Relaxed structures: Re(0001) on YF3(111) (β-YF3 structure)

The metal film is strained to fit the substrate, and the learned potential PET-MAD placed it. DFT then relaxed the substrate's upper half and the film's two nearest planes, with the rest of the film rigid.

The interface (72 F, 72 Re and 24 Y atoms), relaxed in r2SCAN+rVV10:
168
Lattice="2.4516 7.7232 0 -12.9627 7.7232 0 0 0 28.9248" pbc="T T F"
F -8.694 6.795 5.5
F -0.987 6.795 5.5
F -11.909 9.052 5.818
F -4.202 9.052 5.818
F -0.97 3.662 6.091
F -3.184 5.338 6.112
F -6.226 11.386 6.091
F -8.44 13.062 6.112
Y -10.653 7.451 6.529
Y -2.945 7.451 6.529
F -8.822 8.984 6.56
F -1.115 8.984 6.56
F -5.092 3.462 6.693
F -10.348 11.185 6.693
Y -7.254 7.324 7.004
Y 0.453 7.324 7.004
Y -2.931 3.373 7.166
Y -8.186 11.096 7.166
F -1.231 1.601 7.388
F -5.026 6.955 7.369
F -6.487 9.325 7.388
F -10.282 14.678 7.369
Y 0.62 2.959 7.475
Y -4.636 10.682 7.475
F -6.847 5.274 7.773
F 0.86 5.274 7.773
F -9.194 6.739 8.098
F -1.487 6.739 8.098
F -10.951 8.944 8.188
F -3.244 8.944 8.188
F -1.248 3.982 8.595
F -6.503 11.705 8.595
F -3.597 4.926 8.676
F -8.853 12.649 8.676
F -3.288 2.166 9.217
F -6.89 7.483 9.17
F 0.817 7.483 9.17
F -8.543 9.89 9.217
F -5.745 3.548 9.325
F -11 11.271 9.325
Y -5.464 5.787 9.659
Y -10.72 13.51 9.659
F 0.08 1.859 9.787
F -5.176 9.582 9.787
F -11.321 7.111 9.885
F -3.614 7.111 9.885
Y -1.919 5.577 10.059
Y -7.174 13.301 10.059
Y -10.693 9.291 10.383
Y -2.985 9.288 10.394
F -8.994 7.753 10.586
F -1.28 7.754 10.584
F -7.416 5.272 10.661
F 0.289 5.272 10.673
Y -1.888 1.377 10.805
Y -7.138 9.112 10.802
F -1.592 3.582 11.127
F -6.844 11.326 11.124
F -4.004 4.943 11.236
F 1.941 7.335 11.325
F -5.713 7.408 11.307
F -9.292 12.678 11.26
F -3.746 2.244 11.823
F -9.003 9.993 11.779
F -11.34 10.882 11.904
F -3.616 10.887 11.955
F -9.316 5.877 12.261
F -1.629 5.884 12.287
F -11.12 8.139 12.313
F -3.37 8.155 12.327
F -0.535 1.85 12.679
F -5.771 9.649 12.666
Y -0.224 4.12 12.912
F -6.025 5.54 12.947
F -7.62 7.975 12.938
Y -5.442 11.912 12.883
F 0.069 7.906 13.026
F 1.645 5.434 13.121
Y -4.332 3.917 13.299
Y -9.61 11.551 13.309
Y 2.24 7.512 13.513
Y -5.461 7.614 13.527
F -2.222 3.707 13.75
Y -9.607 7.442 13.842
F -7.441 11.472 13.757
F -3.757 6.113 13.883
Y -1.905 7.488 13.912
F -8.977 13.72 13.857
F -9.401 9.565 14.309
F -1.649 9.679 14.425
F -11.636 11.055 14.45
F -0.597 5.63 14.542
F -8.148 5.845 14.474
F -3.817 11.457 14.527
F -4.001 8.776 14.624
F -11.65 8.383 14.714
Re -5.931 4.168 16.734
Re -7.824 6.359 16.719
Re -0.541 5.159 16.82
Re -12.35 8.117 16.783
Re -4.256 9.277 16.819
Re -1.53 9.752 16.753
Re -11.568 10.751 16.808
Re -1.308 2.552 16.852
Re -3.231 4.65 16.899
Re -5.095 6.729 16.91
Re 0.384 7.67 16.855
Re -9.677 8.608 16.889
Re -6.968 8.901 16.868
Re -8.835 11.112 16.908
Re -6.161 11.487 16.903
Re -10.738 13.287 16.874
Re -8.049 13.671 16.88
Re -2.4 7.207 16.955
Re -0.921 0.964 18.925
Re -2.818 3.08 18.925
Re -0.11 3.544 18.916
Re -7.386 4.828 18.891
Re 0.704 6.11 18.933
Re -9.288 6.975 18.915
Re -6.613 7.389 18.923
Re -1.175 8.261 18.944
Re -11.205 9.137 18.931
Re -3.058 10.394 18.869
Re -9.555 14.284 18.934
Re -4.704 5.225 18.959
Re -1.979 5.657 18.986
Re -3.908 7.839 18.982
Re -8.468 9.542 18.962
Re -5.753 9.966 18.956
Re -10.37 11.693 18.953
Re -7.653 12.129 18.974
Re -1.315 2.496 21.222
Re -5.908 4.212 21.222
Re -3.203 4.641 21.222
Re -0.498 5.07 21.222
Re -7.796 6.358 21.222
Re -5.091 6.787 21.222
Re -2.386 7.216 21.222
Re 0.319 7.645 21.222
Re -12.39 8.074 21.222
Re -9.684 8.503 21.222
Re -6.979 8.932 21.222
Re -4.274 9.361 21.222
Re -1.569 9.79 21.222
Re -11.572 10.648 21.222
Re -8.867 11.077 21.222
Re -6.162 11.506 21.222
Re -10.755 13.223 21.222
Re -8.05 13.652 21.222
Re -0.958 0.923 23.447
Re -2.846 3.068 23.447
Re -0.141 3.497 23.447
Re -7.439 4.784 23.447
Re -4.734 5.213 23.447
Re -2.029 5.643 23.447
Re 0.676 6.072 23.447
Re -9.328 6.93 23.447
Re -6.622 7.359 23.447
Re -3.917 7.788 23.447
Re -1.212 8.217 23.447
Re -11.216 9.075 23.447
Re -8.51 9.504 23.447
Re -5.805 9.933 23.447
Re -3.1 10.362 23.447
Re -10.398 11.649 23.447
Re -7.693 12.079 23.447
Re -9.581 14.224 23.447

The substrate's slab alone (72 F and 24 Y atoms), relaxed in r2SCAN+rVV10:
96
Lattice="2.4516 7.7232 0 -12.9627 7.7232 0 0 0 28.9248" pbc="T T F"
F -8.694 6.795 5.5
F -0.987 6.795 5.5
F -11.909 9.052 5.818
F -4.202 9.052 5.818
F -0.97 3.662 6.091
F -3.184 5.338 6.112
F -6.226 11.386 6.091
F -8.44 13.062 6.112
Y -10.653 7.451 6.529
Y -2.945 7.451 6.529
F -8.822 8.984 6.56
F -1.115 8.984 6.56
F -5.092 3.462 6.693
F -10.348 11.185 6.693
Y -7.254 7.324 7.004
Y 0.453 7.324 7.004
Y -2.931 3.373 7.166
Y -8.186 11.096 7.166
F -1.231 1.601 7.388
F -5.026 6.955 7.369
F -6.487 9.325 7.388
F -10.282 14.678 7.369
Y 0.62 2.959 7.475
Y -4.636 10.682 7.475
F -6.847 5.274 7.773
F 0.86 5.274 7.773
F -9.194 6.739 8.098
F -1.487 6.739 8.098
F -10.951 8.944 8.188
F -3.244 8.944 8.188
F -1.248 3.982 8.595
F -6.503 11.705 8.595
F -3.597 4.926 8.676
F -8.853 12.649 8.676
F -3.288 2.166 9.217
F -6.89 7.483 9.17
F 0.817 7.483 9.17
F -8.543 9.89 9.217
F -5.745 3.548 9.325
F -11 11.271 9.325
Y -5.464 5.787 9.659
Y -10.72 13.51 9.659
F 0.08 1.859 9.787
F -5.176 9.582 9.787
F -11.321 7.111 9.885
F -3.614 7.111 9.885
Y -1.919 5.577 10.059
Y -7.174 13.301 10.059
Y -10.697 9.302 10.375
Y -2.99 9.302 10.375
F -7.43 5.317 10.629
F 0.277 5.317 10.629
F -8.992 7.761 10.596
F -1.285 7.761 10.596
Y -1.881 1.395 10.816
Y -7.136 9.118 10.816
F -1.584 3.598 11.156
F -6.84 11.321 11.156
F -4.062 4.945 11.255
F -5.725 7.387 11.299
F 1.982 7.387 11.299
F -9.317 12.669 11.255
F -9.019 9.959 11.784
F -1.312 9.959 11.784
F -11.381 10.891 11.873
F -3.674 10.892 11.873
F -9.351 5.908 12.283
F -1.644 5.908 12.283
F -11.125 8.141 12.361
F -3.418 8.141 12.361
F -0.513 1.879 12.712
F -5.769 9.602 12.712
Y -0.274 4.183 13.036
Y -5.529 11.906 13.036
F -6.135 5.537 13.073
F 1.572 5.537 13.073
F -7.584 7.918 13.117
F 0.124 7.918 13.118
Y -4.435 3.765 13.304
Y -9.691 11.488 13.304
Y -5.356 7.541 13.453
Y 2.351 7.541 13.453
F -2.274 3.677 13.788
F -7.53 11.401 13.788
F -3.791 5.882 13.887
Y -9.668 7.421 13.922
Y -1.961 7.421 13.922
F -9.046 13.605 13.887
F -9.432 9.53 14.356
F -1.725 9.53 14.356
F -11.64 11.208 14.4
F -3.933 11.208 14.4
F -8.424 5.815 14.663
F -0.717 5.815 14.663
F -11.624 8.066 14.96
F -3.917 8.066 14.96

The strained film alone (72 Re atoms), relaxed in r2SCAN+rVV10:
72
Lattice="2.4516 7.7232 0 -12.9627 7.7232 0 0 0 28.9248" pbc="T T F"
Re -0.352 2.209 17.334
Re -4.945 3.925 17.334
Re -2.24 4.354 17.334
Re 0.466 4.783 17.334
Re -6.833 6.07 17.334
Re -4.128 6.499 17.334
Re -1.422 6.928 17.334
Re 1.283 7.357 17.334
Re -11.426 7.786 17.334
Re -8.721 8.216 17.334
Re -6.016 8.645 17.334
Re -3.311 9.074 17.334
Re -0.605 9.503 17.334
Re -10.609 10.361 17.334
Re -7.904 10.79 17.334
Re -5.199 11.219 17.334
Re -9.792 12.935 17.334
Re -7.086 13.364 17.334
Re 0.019 0.639 19.416
Re -1.869 2.784 19.416
Re 0.837 3.213 19.416
Re -6.462 4.501 19.416
Re -3.757 4.93 19.416
Re -1.051 5.359 19.416
Re 1.654 5.788 19.416
Re -8.35 6.646 19.416
Re -5.645 7.075 19.416
Re -2.939 7.504 19.416
Re -0.234 7.933 19.416
Re -10.238 8.791 19.416
Re -7.533 9.22 19.416
Re -4.828 9.649 19.416
Re -2.122 10.079 19.416
Re -9.421 11.366 19.416
Re -6.716 11.795 19.416
Re -8.604 13.94 19.416
Re -0.367 2.18 21.7
Re -4.961 3.896 21.7
Re -2.255 4.325 21.7
Re 0.45 4.754 21.7
Re -6.849 6.041 21.7
Re -4.143 6.47 21.7
Re -1.438 6.899 21.7
Re 1.267 7.329 21.7
Re -11.442 7.758 21.7
Re -8.737 8.187 21.7
Re -6.032 8.616 21.7
Re -3.326 9.045 21.7
Re -0.621 9.474 21.7
Re -10.625 10.332 21.7
Re -7.92 10.761 21.7
Re -5.214 11.19 21.7
Re -9.808 12.906 21.7
Re -7.102 13.335 21.7
Re -0.011 0.606 23.925
Re -1.899 2.752 23.925
Re 0.807 3.181 23.925
Re -6.492 4.468 23.925
Re -3.787 4.897 23.925
Re -1.081 5.326 23.925
Re 1.624 5.755 23.925
Re -8.38 6.613 23.925
Re -5.675 7.042 23.925
Re -2.969 7.472 23.925
Re -0.264 7.901 23.925
Re -10.268 8.759 23.925
Re -7.563 9.188 23.925
Re -4.857 9.617 23.925
Re -2.152 10.046 23.925
Re -9.451 11.333 23.925
Re -6.745 11.762 23.925
Re -8.634 13.908 23.925
